Relaxed crystal structures

PbGa2Te2Se2 (Cccm), relaxed in HSEsol:
{"group": "Cccm", "cell": {"a": 6.496, "b": 10.921, "c": 11.229}, "sites": [["Pb", "4a", 0, 0, 0.25], ["Ga", "8l", 0.0117, 0.265, 0], ["Te", "8k", 0.25, 0.25, 0.3233], ["Se", "8l", 0.2247, 0.0813, 0]]}

Pb7PdGa16Te16Se16 (P1), relaxed in HSEsol:
{"group": "P1", "cell": {"a": 13.062, "b": 12.634, "c": 13.282, "alpha": 101.94, "beta": 58.77, "gamma": 72.9}, "sites": [["Pd", "1a", 0.3996, 0.0291, 0.4322], ["Pb", "1a", 0.1262, 0.0076, 0.1413], ["Pb", "1a", 0.9108, -0.011, 0.8397], ["Pb", "1a", 0.6066, 0.0104, 0.6653], ["Pb", "1a", 0.3635, 0.4728, 0.3442], ["Pb", "1a", 0.0943, 0.5183, 0.125], ["Pb", "1a", 0.8769, 0.4865, 0.8457], ["Pb", "1a", 0.6034, 0.5048, 0.6103], ["Ga", "1a", 0.35, 0.7881, 0.6335], ["Ga", "1a", 0.1279, 0.2521, 0.8886], ["Ga", "1a", 0.3839, 0.2206, 0.1092], ["Ga", "1a", 0.63, 0.7409, 0.8604], ["Ga", "1a", 0.843, 0.7791, 0.1325], ["Ga", "1a", 0.6423, 0.2277, 0.3698], ["Ga", "1a", 0.9046, 0.2033, 0.6079], ["Ga", "1a", 0.1222, 0.758, 0.3648], ["Ga", "1a", 0.3611, 0.269, 0.6603], ["Ga", "1a", 0.1344, 0.7464, 0.8648], ["Ga", "1a", 0.3887, 0.719, 0.1136], ["Ga", "1a", 0.6393, 0.2551, 0.8772], ["Ga", "1a", 0.855, 0.2677, 0.1493], ["Ga", "1a", 0.6326, 0.7505, 0.3705], ["Ga", "1a", 0.881, 0.7302, 0.6177], ["Ga", "1a", 0.1541, 0.2294, 0.3633], ["Te", "1a", 0.6048, 0.7268, 0.0661], ["Te", "1a", 0.4147, 0.731, 0.9061], ["Te", "1a", 0.4116, 0.2347, 0.4316], ["Te", "1a", 0.0726, 0.2675, 0.1115], ["Te", "1a", 0.0975, 0.7415, 0.5712], ["Te", "1a", 0.9052, 0.752, 0.4141], ["Te", "1a", 0.9077, 0.2589, 0.9271], ["Te", "1a", 0.5943, 0.2502, 0.593], ["Te", "1a", 0.6002, 0.2209, 0.0799], ["Te", "1a", 0.4175, 0.2664, 0.9154], ["Te", "1a", 0.393, 0.8167, 0.4244], ["Te", "1a", 0.0697, 0.7628, 0.0916], ["Te", "1a", 0.1352, 0.1927, 0.5573], ["Te", "1a", 0.9252, 0.2435, 0.4157], ["Te", "1a", 0.9105, 0.7571, 0.9053], ["Te", "1a", 0.5808, 0.7559, 0.5887], ["Se", "1a", 0.3446, 0.0917, 0.695], ["Se", "1a", 0.1462, 0.9323, 0.8493], ["Se", "1a", 0.6744, 0.9055, 0.8196], ["Se", "1a", 0.3421, 0.0587, 0.1523], ["Se", "1a", 0.855, 0.0817, 0.1654], ["Se", "1a", 0.6388, 0.9369, 0.3523], ["Se", "1a", 0.1851, 0.9051, 0.3032], ["Se", "1a", 0.8308, 0.0636, 0.6786], ["Se", "1a", 0.3404, 0.5991, 0.6486], ["Se", "1a", 0.1443, 0.4311, 0.8557], ["Se", "1a", 0.71, 0.3954, 0.8017], ["Se", "1a", 0.3249, 0.5682, 0.1731], ["Se", "1a", 0.8351, 0.5949, 0.1593], ["Se", "1a", 0.6361, 0.4187, 0.3518], ["Se", "1a", 0.1849, 0.3988, 0.3179], ["Se", "1a", 0.8382, 0.5663, 0.6578]]}

Pb7Ga16CrTe16Se16 (C2), relaxed in HSEsol:
{"group": "C2", "cell": {"a": 21.758, "b": 12.964, "c": 15.288, "beta": 131.89}, "sites": [["Pb", "2a", 0, 0, 0], ["Pb", "2a", 0, 0.452, 0], ["Pb", "2b", 0, 0.6942, 0.5], ["Pb", "4c", 0.2273, 0.4345, 0.4809], ["Pb", "4c", 0.2316, 0.7321, 0.9881], ["Ga", "4c", 0.0058, 0.9587, 0.2653], ["Ga", "4c", 0.0081, 0.2008, 0.2616], ["Ga", "4c", 0.008, 0.4608, 0.746], ["Ga", "4c", 0.0132, 0.6977, 0.2547], ["Ga", "4c", 0.2443, 0.9514, 0.7523], ["Ga", "4c", 0.2455, 0.2109, 0.2461], ["Ga", "4c", 0.2458, 0.448, 0.7583], ["Ga", "4c", 0.2495, 0.7125, 0.2576], ["Cr", "2b", 0, 0.0842, 0.5], ["Te", "4c", 0.0721, 0.8328, 0.9148], ["Te", "4c", 0.0784, 0.3343, 0.4326], ["Te", "4c", 0.0858, 0.327, 0.9163], ["Te", "4c", 0.0963, 0.8235, 0.432], ["Te", "4c", 0.157, 0.0776, 0.5716], ["Te", "4c", 0.1621, 0.5844, 0.0793], ["Te", "4c", 0.1635, 0.5784, 0.5828], ["Te", "4c", 0.1672, 0.0807, 0.0712], ["Se", "4c", 0.0701, 0.0812, 0.7186], ["Se", "4c", 0.082, 0.598, 0.7454], ["Se", "4c", 0.0829, 0.5612, 0.245], ["Se", "4c", 0.0843, 0.0777, 0.2487], ["Se", "4c", 0.1647, 0.3382, 0.2452], ["Se", "4c", 0.1645, 0.825, 0.753], ["Se", "4c", 0.1729, 0.3188, 0.7696], ["Se", "4c", 0.1759, 0.8418, 0.2686]]}

Pb7CdGa16Te16Se16 (C2), relaxed in PBEsol:
{"group": "C2", "cell": {"a": 21.749, "b": 13.019, "c": 15.374, "beta": 133}, "sites": [["Pb", "2a", 0, 0, 0], ["Pb", "2a", 0, 0.4815, 0], ["Pb", "2b", 0, 0.7134, 0.5], ["Pb", "4c", 0.2397, 0.4558, 0.4962], ["Pb", "4c", 0.2423, 0.7476, 0.9935], ["Cd", "2b", 0, 0.112, 0.5], ["Ga", "4c", 0.0004, 0.9797, 0.7434], ["Ga", "4c", 0.0045, 0.4806, 0.7435], ["Ga", "4c", 0.0088, 0.2209, 0.2567], ["Ga", "4c", 0.0112, 0.719, 0.2541], ["Ga", "4c", 0.2419, 0.2311, 0.2465], ["Ga", "4c", 0.2447, 0.7334, 0.2479], ["Ga", "4c", 0.246, 0.4704, 0.7595], ["Ga", "4c", 0.2469, 0.9706, 0.7541], ["Te", "4c", 0.0808, 0.8506, 0.9241], ["Te", "4c", 0.0832, 0.3503, 0.4351], ["Te", "4c", 0.0865, 0.3504, 0.9235], ["Te", "4c", 0.0931, 0.8487, 0.4341], ["Te", "4c", 0.1601, 0.6016, 0.0685], ["Te", "4c", 0.1616, 0.1029, 0.0647], ["Te", "4c", 0.1632, 0.5989, 0.577], ["Te", "4c", 0.1636, 0.101, 0.5734], ["Se", "4c", 0.0802, 0.1066, 0.739], ["Se", "4c", 0.0826, 0.6149, 0.7455], ["Se", "4c", 0.0865, 0.0925, 0.2503], ["Se", "4c", 0.0872, 0.5857, 0.2515], ["Se", "4c", 0.1623, 0.3604, 0.2471], ["Se", "4c", 0.1652, 0.8419, 0.7511], ["Se", "4c", 0.1669, 0.8633, 0.2523], ["Se", "4c", 0.1688, 0.3406, 0.7623]]}

Pb7CuGa16Te16Se16 (C2), relaxed in PBEsol:
{"group": "C2", "cell": {"a": 21.648, "b": 13.044, "c": 15.28, "beta": 132.9}, "sites": [["Pb", "2a", 0, 0, 0], ["Pb", "2a", 0, 0.483, 0], ["Pb", "2b", 0, 0.714, 0.5], ["Pb", "4c", 0.2423, 0.7518, 0.9934], ["Pb", "4c", 0.2436, 0.4625, 0.4995], ["Cu", "2b", 0, 0.1082, 0.5], ["Ga", "4c", 0.0014, 0.4833, 0.7409], ["Ga", "4c", 0.0017, 0.9821, 0.2652], ["Ga", "4c", 0.0116, 0.7215, 0.2544], ["Ga", "4c", 0.013, 0.2227, 0.2667], ["Ga", "4c", 0.241, 0.2348, 0.244], ["Ga", "4c", 0.2438, 0.9742, 0.7539], ["Ga", "4c", 0.2474, 0.4732, 0.7622], ["Ga", "4c", 0.2487, 0.7356, 0.2502], ["Te", "4c", 0.0808, 0.8566, 0.9205], ["Te", "4c", 0.0829, 0.3498, 0.9182], ["Te", "4c", 0.0882, 0.3563, 0.441], ["Te", "4c", 0.0957, 0.8477, 0.438], ["Te", "4c", 0.1525, 0.103, 0.5709], ["Te", "4c", 0.1596, 0.1059, 0.0616], ["Te", "4c", 0.1613, 0.6046, 0.0684], ["Te", "4c", 0.1652, 0.602, 0.5796], ["Se", "4c", 0.0702, 0.1094, 0.7137], ["Se", "4c", 0.0818, 0.6158, 0.745], ["Se", "4c", 0.0869, 0.0933, 0.2533], ["Se", "4c", 0.0884, 0.5901, 0.2508], ["Se", "4c", 0.1638, 0.3664, 0.247], ["Se", "4c", 0.164, 0.8431, 0.752], ["Se", "4c", 0.1673, 0.8635, 0.2515], ["Se", "4c", 0.1678, 0.3463, 0.7637]]}

Pb7BeGa16Te16Se16 (P1), relaxed in HSEsol:
{"group": "P1", "cell": {"a": 13.119, "b": 12.656, "c": 13.1, "alpha": 103.93, "beta": 59.12, "gamma": 74.78}, "sites": [["Be", "1a", 0.2763, 0.0451, 0.5517], ["Pb", "1a", 0.1373, -0.0028, 0.1323], ["Pb", "1a", 0.8871, 0.0049, 0.8878], ["Pb", "1a", 0.6606, -0.0143, 0.6111], ["Pb", "1a", 0.3575, 0.4834, 0.3715], ["Pb", "1a", 0.146, 0.4957, 0.101], ["Pb", "1a", 0.8419, 0.5236, 0.8926], ["Pb", "1a", 0.618, 0.5044, 0.6017], ["Ga", "1a", 0.3495, 0.7873, 0.6397], ["Ga", "1a", 0.1242, 0.2573, 0.8788], ["Ga", "1a", 0.3788, 0.2265, 0.1135], ["Ga", "1a", 0.6234, 0.7601, 0.8677], ["Ga", "1a", 0.8615, 0.7736, 0.1427], ["Ga", "1a", 0.632, 0.2442, 0.3637], ["Ga", "1a", 0.8839, 0.2267, 0.6228], ["Ga", "1a", 0.1225, 0.7589, 0.3693], ["Ga", "1a", 0.3578, 0.283, 0.6461], ["Ga", "1a", 0.1383, 0.7409, 0.8605], ["Ga", "1a", 0.3792, 0.733, 0.1199], ["Ga", "1a", 0.6302, 0.2613, 0.8787], ["Ga", "1a", 0.8629, 0.2711, 0.144], ["Ga", "1a", 0.6203, 0.7733, 0.3702], ["Ga", "1a", 0.8825, 0.7313, 0.6255], ["Ga", "1a", 0.147, 0.2378, 0.3676], ["Te", "1a", 0.581, 0.7644, 0.0871], ["Te", "1a", 0.4154, 0.7405, 0.9054], ["Te", "1a", 0.4104, 0.249, 0.4171], ["Te", "1a", 0.0854, 0.2603, 0.095], ["Te", "1a", 0.0905, 0.7529, 0.583], ["Te", "1a", 0.9168, 0.7316, 0.409], ["Te", "1a", 0.9053, 0.2635, 0.9239], ["Te", "1a", 0.5866, 0.2597, 0.5885], ["Te", "1a", 0.5866, 0.2388, 0.0884], ["Te", "1a", 0.4213, 0.25, 0.9051], ["Te", "1a", 0.3755, 0.8233, 0.4379], ["Te", "1a", 0.0939, 0.7477, 0.0801], ["Te", "1a", 0.1078, 0.2198, 0.5808], ["Te", "1a", 0.9226, 0.2494, 0.416], ["Te", "1a", 0.9089, 0.7603, 0.9178], ["Te", "1a", 0.5768, 0.7639, 0.5865], ["Se", "1a", 0.3388, 0.0977, 0.6702], ["Se", "1a", 0.1465, 0.9313, 0.8572], ["Se", "1a", 0.6786, 0.9156, 0.8154], ["Se", "1a", 0.3349, 0.0653, 0.1578], ["Se", "1a", 0.8454, 0.0887, 0.1597], ["Se", "1a", 0.669, 0.9404, 0.3523], ["Se", "1a", 0.1733, 0.9145, 0.3147], ["Se", "1a", 0.8284, 0.0743, 0.6795], ["Se", "1a", 0.3457, 0.5961, 0.643], ["Se", "1a", 0.1482, 0.4355, 0.856], ["Se", "1a", 0.6879, 0.4127, 0.8198], ["Se", "1a", 0.3265, 0.576, 0.1728], ["Se", "1a", 0.8197, 0.6016, 0.1639], ["Se", "1a", 0.6493, 0.4283, 0.345], ["Se", "1a", 0.1833, 0.4058, 0.3242], ["Se", "1a", 0.8283, 0.5754, 0.6748]]}

Pb7ZnGa16Te16Se16 (P1), relaxed in HSEsol:
{"group": "P1", "cell": {"a": 13.102, "b": 12.691, "c": 13.092, "alpha": 103.78, "beta": 59.42, "gamma": 74.2}, "sites": [["Zn", "1a", 0.2844, 0.0271, 0.5331], ["Pb", "1a", 0.1436, -0.0051, 0.1333], ["Pb", "1a", 0.8902, -0.0021, 0.8899], ["Pb", "1a", 0.6475, -0.0013, 0.6291], ["Pb", "1a", 0.3555, 0.4832, 0.3702], ["Pb", "1a", 0.1065, 0.5029, 0.1119], ["Pb", "1a", 0.8476, 0.5143, 0.8744], ["Pb", "1a", 0.6141, 0.498, 0.6006], ["Ga", "1a", 0.3568, 0.7726, 0.6349], ["Ga", "1a", 0.1274, 0.2494, 0.8746], ["Ga", "1a", 0.3738, 0.2326, 0.1153], ["Ga", "1a", 0.6234, 0.7602, 0.8694], ["Ga", "1a", 0.8616, 0.7725, 0.1415], ["Ga", "1a", 0.6325, 0.2358, 0.3596], ["Ga", "1a", 0.877, 0.2285, 0.6205], ["Ga", "1a", 0.1248, 0.7602, 0.3708], ["Ga", "1a", 0.3611, 0.2734, 0.6427], ["Ga", "1a", 0.1419, 0.7353, 0.8615], ["Ga", "1a", 0.3838, 0.7307, 0.1234], ["Ga", "1a", 0.6235, 0.2666, 0.8816], ["Ga", "1a", 0.8646, 0.2628, 0.1401], ["Ga", "1a", 0.6331, 0.76, 0.371], ["Ga", "1a", 0.8819, 0.7365, 0.6286], ["Ga", "1a", 0.1419, 0.2431, 0.368], ["Te", "1a", 0.5884, 0.759, 0.0853], ["Te", "1a", 0.4164, 0.7383, 0.9093], ["Te", "1a", 0.4094, 0.2432, 0.4155], ["Te", "1a", 0.0869, 0.2512, 0.0916], ["Te", "1a", 0.0899, 0.7563, 0.5868], ["Te", "1a", 0.914, 0.7427, 0.4149], ["Te", "1a", 0.9076, 0.257, 0.9197], ["Te", "1a", 0.591, 0.2502, 0.5829], ["Te", "1a", 0.5848, 0.2408, 0.0881], ["Te", "1a", 0.4105, 0.2624, 0.9124], ["Te", "1a", 0.3987, 0.7881, 0.4204], ["Te", "1a", 0.0932, 0.7473, 0.0837], ["Te", "1a", 0.0986, 0.2248, 0.5816], ["Te", "1a", 0.9192, 0.2516, 0.4132], ["Te", "1a", 0.9154, 0.75, 0.9128], ["Te", "1a", 0.5797, 0.7571, 0.5909], ["Se", "1a", 0.3463, 0.0917, 0.6735], ["Se", "1a", 0.1524, 0.9225, 0.8509], ["Se", "1a", 0.6749, 0.9179, 0.8209], ["Se", "1a", 0.334, 0.07, 0.1604], ["Se", "1a", 0.8477, 0.0807, 0.1553], ["Se", "1a", 0.6657, 0.9323, 0.3529], ["Se", "1a", 0.1776, 0.915, 0.3164], ["Se", "1a", 0.8215, 0.0785, 0.6818], ["Se", "1a", 0.348, 0.5858, 0.6446], ["Se", "1a", 0.1469, 0.4277, 0.8489], ["Se", "1a", 0.6835, 0.4155, 0.8185], ["Se", "1a", 0.3276, 0.5773, 0.1774], ["Se", "1a", 0.8355, 0.5927, 0.16], ["Se", "1a", 0.6497, 0.4196, 0.3426], ["Se", "1a", 0.1778, 0.4105, 0.3269], ["Se", "1a", 0.8301, 0.5777, 0.6726]]}

Pb7MnGa16Te16Se16 (C2), relaxed in HSEsol:
{"group": "C2", "cell": {"a": 21.783, "b": 12.951, "c": 15.258, "beta": 131.69}, "sites": [["Pb", "2a", 0, 0, 0], ["Pb", "2a", 0, 0.4487, 0], ["Pb", "2b", 0, 0.6934, 0.5], ["Pb", "4c", 0.2254, 0.4327, 0.4778], ["Pb", "4c", 0.2304, 0.7303, 0.9873], ["Mn", "2b", 0, 0.0898, 0.5], ["Ga", "4c", 0.0056, 0.1995, 0.2592], ["Ga", "4c", 0.0057, 0.957, 0.2634], ["Ga", "4c", 0.0095, 0.4587, 0.7454], ["Ga", "4c", 0.0134, 0.6958, 0.255], ["Ga", "4c", 0.2453, 0.7108, 0.2564], ["Ga", "4c", 0.2457, 0.2087, 0.2461], ["Ga", "4c", 0.2457, 0.4462, 0.7579], ["Ga", "4c", 0.2469, 0.9499, 0.7531], ["Te", "4c", 0.0713, 0.8299, 0.9156], ["Te", "4c", 0.0764, 0.3311, 0.4322], ["Te", "4c", 0.0881, 0.3266, 0.9171], ["Te", "4c", 0.096, 0.8227, 0.4313], ["Te", "4c", 0.1597, 0.5828, 0.0782], ["Te", "4c", 0.1633, 0.0764, 0.5731], ["Te", "4c", 0.1631, 0.5766, 0.5824], ["Te", "4c", 0.1681, 0.0784, 0.0714], ["Se", "4c", 0.0723, 0.0774, 0.7226], ["Se", "4c", 0.0817, 0.5574, 0.2448], ["Se", "4c", 0.0822, 0.5977, 0.7445], ["Se", "4c", 0.0829, 0.0783, 0.2468], ["Se", "4c", 0.1633, 0.3338, 0.2444], ["Se", "4c", 0.1658, 0.8252, 0.7534], ["Se", "4c", 0.1743, 0.8433, 0.2683], ["Se", "4c", 0.1746, 0.314, 0.7693]]}

Pb7MgGa16Te16Se16 (C2), relaxed in HSEsol:
{"group": "C2", "cell": {"a": 21.724, "b": 13.012, "c": 15.34, "beta": 132.68}, "sites": [["Pb", "2a", 0, 0, 0], ["Pb", "2a", 0, 0.4812, 0], ["Pb", "2b", 0, 0.7091, 0.5], ["Pb", "4c", 0.2387, 0.4542, 0.4944], ["Pb", "4c", 0.2408, 0.7483, 0.9919], ["Mg", "2b", 0, 0.1165, 0.5], ["Ga", "4c", 0.0007, 0.9784, 0.2603], ["Ga", "4c", 0.005, 0.4793, 0.7434], ["Ga", "4c", 0.0087, 0.2191, 0.2576], ["Ga", "4c", 0.0112, 0.7173, 0.2544], ["Ga", "4c", 0.2417, 0.2303, 0.2468], ["Ga", "4c", 0.2444, 0.7322, 0.2485], ["Ga", "4c", 0.2471, 0.469, 0.7603], ["Ga", "4c", 0.2468, 0.9696, 0.7542], ["Te", "4c", 0.0792, 0.8503, 0.9194], ["Te", "4c", 0.0824, 0.3494, 0.4329], ["Te", "4c", 0.0853, 0.3485, 0.9198], ["Te", "4c", 0.0927, 0.8461, 0.4328], ["Te", "4c", 0.1613, 0.6006, 0.0713], ["Te", "4c", 0.1623, 0.1021, 0.0677], ["Te", "4c", 0.1643, 0.0998, 0.5765], ["Te", "4c", 0.1651, 0.5974, 0.5803], ["Se", "4c", 0.0756, 0.1049, 0.73], ["Se", "4c", 0.0816, 0.6134, 0.7448], ["Se", "4c", 0.0842, 0.0911, 0.2494], ["Se", "4c", 0.0855, 0.5839, 0.251], ["Se", "4c", 0.1631, 0.3595, 0.2468], ["Se", "4c", 0.1668, 0.8407, 0.7519], ["Se", "4c", 0.1682, 0.8618, 0.2541], ["Se", "4c", 0.1718, 0.3398, 0.7652]]}

Pb7Ga16SnTe16Se16 (C2), relaxed in HSEsol:
{"group": "C2", "cell": {"a": 12.96, "b": 22.72, "c": 12.706, "beta": 120.57}, "sites": [["Pb", "2a", 0, 0, 0], ["Pb", "2a", 0, 0.2486, 0], ["Pb", "2a", 0, 0.4997, 0], ["Pb", "2a", 0, 0.7493, 0], ["Pb", "2b", 0, 0.2157, 0.5], ["Pb", "2b", 0, 0.4664, 0.5], ["Pb", "2b", 0, 0.7145, 0.5], ["Ga", "4c", 0.1261, 0.3607, 0.2638], ["Ga", "4c", 0.1261, 0.8617, 0.2631], ["Ga", "4c", 0.1267, 0.3544, 0.7636], ["Ga", "4c", 0.128, 0.8539, 0.7646], ["Ga", "4c", 0.1365, 0.1103, 0.2637], ["Ga", "4c", 0.1368, 0.1032, 0.7621], ["Ga", "4c", 0.1376, 0.6042, 0.7642], ["Ga", "4c", 0.1375, 0.6116, 0.2643], ["Sn", "2b", 0, 0.958, 0.5], ["Te", "4c", 0.0079, 0.0194, 0.2571], ["Te", "4c", 0.008, 0.1944, 0.756], ["Te", "4c", 0.0076, 0.5206, 0.2558], ["Te", "4c", 0.0083, 0.6952, 0.7564], ["Te", "4c", 0.2466, 0.9448, 0.7518], ["Te", "4c", 0.2478, 0.2699, 0.2557], ["Te", "4c", 0.2481, 0.4454, 0.7555], ["Te", "4c", 0.2475, 0.7706, 0.2558], ["Se", "4c", 0.0724, 0.3563, 0.4187], ["Se", "4c", 0.0722, 0.8558, 0.419], ["Se", "4c", 0.073, 0.3588, 0.9186], ["Se", "4c", 0.0733, 0.8592, 0.9185], ["Se", "4c", 0.1541, 0.109, 0.0813], ["Se", "4c", 0.1549, 0.1069, 0.5806], ["Se", "4c", 0.1547, 0.6058, 0.5816], ["Se", "4c", 0.1548, 0.6084, 0.0819]]}

PbGa2Te2Se2 (Pccn), no spin, relaxed in HSEsol:
{"group": "Pccn", "cell": {"a": 6.489, "b": 10.946, "c": 11.329}, "sites": [["Pb", "4c", 0.25, 0.25, 0.276], ["Ga", "8e", 0.2609, 0.5143, 0.0048], ["Te", "8e", 0.4937, 0.5038, 0.3246], ["Se", "8e", 0.4761, 0.3317, 0.002]]}

Pb7ZnGa16Te16Se16 (P1), relaxed in PBEsol:
{"group": "P1", "cell": {"a": 13.025, "b": 12.652, "c": 12.999, "alpha": 104.5, "beta": 60.03, "gamma": 74.84}, "sites": [["Zn", "1a", 0.2748, 0.0317, 0.5373], ["Pb", "1a", 0.1335, 0, 0.1262], ["Pb", "1a", 0.8787, -0.0004, 0.8801], ["Pb", "1a", 0.6534, -0.0088, 0.6081], ["Pb", "1a", 0.3622, 0.4847, 0.3794], ["Pb", "1a", 0.1462, 0.4976, 0.1064], ["Pb", "1a", 0.8434, 0.5195, 0.8994], ["Pb", "1a", 0.6285, 0.5035, 0.612], ["Ga", "1a", 0.3533, 0.7756, 0.6382], ["Ga", "1a", 0.1263, 0.254, 0.8783], ["Ga", "1a", 0.3787, 0.2277, 0.1161], ["Ga", "1a", 0.6225, 0.7626, 0.8729], ["Ga", "1a", 0.8603, 0.7719, 0.1423], ["Ga", "1a", 0.6338, 0.2404, 0.3641], ["Ga", "1a", 0.8788, 0.2313, 0.6233], ["Ga", "1a", 0.121, 0.7606, 0.3705], ["Ga", "1a", 0.3588, 0.2781, 0.6445], ["Ga", "1a", 0.1361, 0.7377, 0.8603], ["Ga", "1a", 0.3758, 0.7364, 0.1222], ["Ga", "1a", 0.6253, 0.2627, 0.8779], ["Ga", "1a", 0.8601, 0.2692, 0.1428], ["Ga", "1a", 0.6247, 0.7598, 0.3666], ["Ga", "1a", 0.8783, 0.7315, 0.6226], ["Ga", "1a", 0.1394, 0.2456, 0.3673], ["Te", "1a", 0.5807, 0.7645, 0.0935], ["Te", "1a", 0.4121, 0.745, 0.9052], ["Te", "1a", 0.4117, 0.2423, 0.4113], ["Te", "1a", 0.0826, 0.2614, 0.1002], ["Te", "1a", 0.0892, 0.7496, 0.5854], ["Te", "1a", 0.9127, 0.7356, 0.4053], ["Te", "1a", 0.9074, 0.2566, 0.9163], ["Te", "1a", 0.5884, 0.2577, 0.5917], ["Te", "1a", 0.5887, 0.2434, 0.0896], ["Te", "1a", 0.4162, 0.246, 0.9044], ["Te", "1a", 0.3864, 0.7915, 0.423], ["Te", "1a", 0.0915, 0.7507, 0.0853], ["Te", "1a", 0.0985, 0.2349, 0.5863], ["Te", "1a", 0.916, 0.2494, 0.412], ["Te", "1a", 0.9062, 0.7554, 0.9142], ["Te", "1a", 0.5808, 0.7591, 0.5884], ["Se", "1a", 0.3444, 0.0934, 0.6744], ["Se", "1a", 0.1461, 0.9276, 0.852], ["Se", "1a", 0.6786, 0.9184, 0.8177], ["Se", "1a", 0.3314, 0.0673, 0.1634], ["Se", "1a", 0.8464, 0.0837, 0.1569], ["Se", "1a", 0.6593, 0.9358, 0.352], ["Se", "1a", 0.1704, 0.9185, 0.3183], ["Se", "1a", 0.8266, 0.0753, 0.678], ["Se", "1a", 0.3461, 0.5862, 0.6465], ["Se", "1a", 0.148, 0.4338, 0.854], ["Se", "1a", 0.6806, 0.4176, 0.8211], ["Se", "1a", 0.3261, 0.576, 0.1736], ["Se", "1a", 0.8298, 0.5918, 0.1586], ["Se", "1a", 0.6476, 0.4272, 0.3486], ["Se", "1a", 0.1817, 0.4119, 0.3233], ["Se", "1a", 0.8235, 0.575, 0.6752]]}
